Relaxed surfaces of LiRbSc2O4 (P63/mmc)

Miller indices refer to the conventional cell with roughly a = 3.2 Å, c = 22.3 Å. A slab's termination, or an adsorbate's site, needn't be the most stable one. Unless it was free, the lattice is the bulk crystal's, which may come from another functional.

A (0001) slab (4 Li, 16 O, 4 Rb and 8 Sc atoms), relaxed in r2SCAN+rVV10:
32
Lattice="3.1677 0 0 0 5.4865 0 0 0 38.3288" pbc="T T F"
Rb 1.584 4.472 8.218
O 0 5.464 10.03
O 1.584 2.797 10.116
Sc 1.584 0.952 11.086
Sc 0 3.667 11.228
O 0 1.816 12.241
O 1.584 4.624 12.264
Li 0 0.061 13.518
Li 1.584 2.683 13.593
O 1.584 0.926 14.861
O 0 3.64 14.861
Sc 1.584 4.569 15.938
Sc 0 1.826 15.971
O 0 5.48 17.045
O 1.584 2.745 17.058
Rb 1.584 0.912 19.167
Rb 0 3.656 19.162
O 0 0.002 21.271
O 1.584 2.737 21.284
Sc 0 1.826 22.39
Sc 1.584 4.57 22.357
O 1.584 0.897 23.468
O 0 3.669 23.467
Li 0 5.426 24.736
Li 1.584 2.804 24.811
O 0 1.881 26.064
O 1.584 4.56 26.087
Sc 1.584 0.923 27.101
Sc 0 3.695 27.242
O 0 0.053 28.213
O 1.584 2.72 28.299
Rb 0 1.729 30.111

A (0001) slab (8 Li, 32 O, 8 Rb and 16 Sc atoms), relaxed in r2SCAN+rVV10 with the first 34 atoms held:
64
Lattice="3.1677 0 0 0 5.4865 0 0 0 60.7577" pbc="T T F"
Rb 1.584 0.914 19.164
Rb 0 3.658 19.164
O 0 0 21.277
O 1.584 2.743 21.277
Sc 0 1.829 22.373
Sc 1.584 4.572 22.373
O 1.584 0.914 23.467
O 0 3.658 23.467
Li 0 0 24.772
Li 1.584 2.743 24.772
O 0 1.829 26.076
O 1.584 4.572 26.076
Sc 1.584 0.914 27.17
Sc 0 3.658 27.17
O 0 0 28.267
O 1.584 2.743 28.267
Rb 0 1.829 30.379
Rb 1.584 4.572 30.379
O 0 0 32.491
O 1.584 2.743 32.491
Sc 1.584 0.914 33.588
Sc 0 3.658 33.588
O 0 1.829 34.682
O 1.584 4.572 34.682
Li 0 0 35.986
Li 1.584 2.743 35.986
O 1.584 0.914 37.291
O 0 3.658 37.291
Sc 0 1.829 38.385
Sc 1.584 4.572 38.385
O 0 0 39.481
O 1.584 2.743 39.481
Rb 1.584 0.914 41.593
Rb 0 3.658 41.593
Rb 1.584 4.472 8.218
O 0 5.464 10.03
O 1.584 2.797 10.116
Sc 1.584 0.952 11.086
Sc 0 3.667 11.228
O 0 1.816 12.241
O 1.584 4.624 12.264
Li 0 0.061 13.518
Li 1.584 2.683 13.593
O 1.584 0.926 14.861
O 0 3.64 14.861
Sc 1.584 4.569 15.938
Sc 0 1.826 15.971
O 0 5.48 17.045
O 1.584 2.745 17.058
O 0 0.002 43.7
O 1.584 2.737 43.713
Sc 0 1.826 44.819
Sc 1.584 4.57 44.786
O 1.584 0.897 45.897
O 0 3.669 45.896
Li 1.584 2.804 47.24
Li 0 5.426 47.164
O 0 1.881 48.493
O 1.584 4.56 48.516
Sc 1.584 0.923 49.53
Sc 0 3.695 49.671
O 0 0.053 50.642
O 1.584 2.72 50.727
Rb 0 1.729 52.539
